Relaxed structures from a DFT study of the aqueous cleavage of the Si-N bond of Si(OH)3-NHSiH3 (a cluster model of silicon nitride) by H2O2 (keeping its O-O bond); 3 further explicit waters

They can include metastable forms and fragments. Learned potentials proposed many of the starting structures.

The reactants' complex (15 H, 1 N, 8 O and 2 Si atoms, singlet), relaxed in B3LYP-D4 in a continuum of water:
26
pbc="F F F"
O -1.421 0.71 -0.036
Si 0.191 0.995 -0.253
O 0.275 1.911 -1.608
O 1.001 -0.412 -0.524
N 0.908 1.771 1.082
Si 2.404 1.415 1.89
O -1.499 0.478 -3.268
O -2.635 0.145 -2.443
O 0.572 -2.191 1.428
O 0.094 -1.641 -2.871
O -1.93 -1.071 1.967
H -1.681 0.09 0.691
H -0.314 1.605 -2.334
H 0.904 -1.118 0.177
H 0.402 2.576 1.457
H 2.642 2.492 2.88
H 2.36 0.109 2.599
H 3.539 1.361 0.935
H -0.951 -0.36 -3.247
H -2.305 0.345 -1.529
H 1.172 -1.994 2.164
H -0.313 -1.886 1.734
H 0.526 -1.28 -2.062
H 0.808 -1.737 -3.52
H -2.049 -0.663 2.84
H -2.701 -1.649 1.851

The products' complex (15 H, 1 N, 8 O and 2 Si atoms, singlet), relaxed in B3LYP-D4 in a continuum of water:
26
pbc="F F F"
O 1.834 -0.625 1.548
Si 0.966 0.139 0.396
O -0.074 1.051 1.246
O 0.284 -0.855 -0.691
N -0.731 -3.222 0.048
Si -0.244 -3.72 1.66
O 2.528 2.165 0.098
O 1.913 1.067 -0.631
O -1.551 0.51 -2.299
O 0.795 4.03 -0.679
O -1.52 2.542 -0.494
H 2.525 -1.248 1.28
H -0.684 1.627 0.719
H -0.096 -1.758 -0.399
H -0.43 -3.855 -0.698
H -0.852 -5.006 2.09
H 1.23 -3.863 1.65
H -0.661 -2.653 2.598
H 1.922 2.923 -0.16
H -0.082 3.58 -0.626
H -1.136 0.725 -3.149
H -1.636 1.881 -1.226
H -0.892 -0.05 -1.828
H 0.729 4.786 -0.076
H -1.738 -3.08 -0.066
H -2.398 2.909 -0.311

An intermediate (15 H, 1 N, 8 O and 2 Si atoms, singlet), relaxed in B3LYP-D4 in a continuum of water:
26
pbc="F F F"
O 1.081 0.134 -0.606
Si -0.032 -1.08 -0.804
O -0.412 -1.54 -2.363
O -0.503 -2.02 0.495
N 1.522 -2.31 -0.942
Si 2.859 -2.06 0.244
O -1.697 0.92 -1.591
O -1.496 -0.078 -0.56
O -0.019 2.657 -0.372
O -1.072 3.144 2.062
O -2.434 0.804 1.829
H 0.746 1.046 -0.459
H -1.19 -1.091 -2.727
H -1.335 -1.767 0.921
H 1.167 -3.272 -0.893
H 2.291 -1.627 1.533
H 3.786 -1.066 -0.326
H 3.545 -3.363 0.406
H -1.174 1.686 -1.238
H -2.127 0.488 0.941
H 0.373 3.443 -0.78
H -0.344 2.928 0.528
H -1.603 2.306 2.067
H -0.432 3.045 2.783
H -3.396 0.892 1.749
H 1.895 -2.218 -1.895

An intermediate (15 H, 1 N, 8 O and 2 Si atoms, singlet), relaxed in B3LYP-D4 in a continuum of water:
26
pbc="F F F"
O -0.774 0.577 -1.48
Si 0.833 0.185 -0.87
O 1.499 0.373 -2.401
O 0.896 1.543 0.159
N 0.166 -1.349 -0.254
Si -0.952 -2.281 -1.232
O 2.391 -0.36 -0.13
O 3.43 0.652 -0.229
O -1.266 -0.544 1.874
O -2.69 0.933 0.355
O 0.49 1.077 2.81
H -0.788 1.124 -2.277
H 2.459 0.251 -2.42
H 0.206 2.198 -0.02
H 0.872 -1.945 0.187
H -0.797 -3.7 -0.815
H -2.356 -1.879 -0.982
H -0.676 -2.194 -2.686
H -0.704 -0.929 1.09
H 3.009 1.422 0.202
H -2.727 1.865 0.617
H -0.608 0.064 2.377
H -2.029 0.887 -0.396
H -1.928 0.083 1.386
H 1.245 0.649 3.244
H 0.798 1.301 1.894
